Relaxed structures: P63/mmc Mg(0001) on P63/mcm Ta5N6(0001)

3 cells of Mg(0001) on 1 of Ta5N6(0001), with [1-100] along [11-20]; the film is strained by −4.9% and −4.9% in the plane and +2.2% along its normal. The learned potential PET-MAD placed the film on the substrate, for up to three pairs of terminations. DFT then relaxed up to 6 Å on each side of the interface, with the rest of the substrate held and the rest of the film rigid, and the same atoms of each slab alone.

The interface (Mg15N18Ta15), relaxed in r2SCAN+rVV10:
48
Lattice="5.175 0 0 -2.5875 4.4817 0 0 0 43.2" pbc="T T F"
Ta 2.588 1.488 7.463
N 1.764 0.04 8.378
N 4.256 1.503 8.374
N 1.747 2.931 8.37
Ta 0.806 1.477 9.725
Ta -1.711 3.041 9.727
Ta 0.904 4.438 9.726
N 1.746 0.013 11.046
N 4.288 1.503 11.046
N 1.727 2.959 11.046
Ta 2.589 1.491 12.313
Ta -0.003 2.984 12.298
N 3.413 0 13.591
N 0.881 1.526 13.591
N -1.706 2.956 13.591
Ta 1.676 0 14.929
Ta -0.838 1.451 14.929
Ta 1.75 3.03 14.929
N 3.413 0 16.267
N 0.881 1.526 16.267
N -1.706 2.956 16.267
Ta 2.583 1.496 17.533
Ta -0.001 2.985 17.519
N 1.762 0.011 18.773
N 4.285 1.524 18.775
N 1.715 2.954 18.778
Ta 0.82 1.466 20.113
Ta -1.728 3.045 20.112
Ta 0.91 4.462 20.111
N -0.867 1.544 21.461
N 1.688 2.965 21.463
N -0.819 4.466 21.458
Ta 2.591 1.5 22.433
Mg -0.004 2.996 23.021
Mg -2.576 4.477 24.152
Mg 2.592 1.485 25.223
Mg -0.016 2.98 26.655
Mg 2.564 4.475 27.521
Mg 2.56 1.49 28.002
Mg 0.837 1.491 30.368
Mg 3.425 2.985 30.368
Mg 0.837 4.479 30.368
Mg 5.147 0 33.012
Mg 2.559 1.494 33.012
Mg -0.028 2.988 33.012
Mg 0.84 1.492 35.68
Mg 3.427 2.986 35.68
Mg 0.84 4.479 35.68

The strained slab of P63/mmc Mg(0001) alone (Mg15), relaxed in r2SCAN+rVV10:
15
Lattice="5.175 0 0 -2.5875 4.4817 0 0 0 24" pbc="T T F"
Mg 3.436 0.021 6.694
Mg 0.849 1.511 6.696
Mg 3.438 3.004 6.693
Mg -0.008 0.017 9.361
Mg 2.58 1.516 9.362
Mg -0.008 3.007 9.36
Mg 3.444 0.015 11.995
Mg 0.856 1.509 11.995
Mg -1.731 3.003 11.995
Mg -0.01 0.018 14.639
Mg 2.578 1.512 14.639
Mg -0.01 3.006 14.639
Mg 3.446 0.015 17.307
Mg 0.859 1.509 17.307
Mg -1.729 3.003 17.307
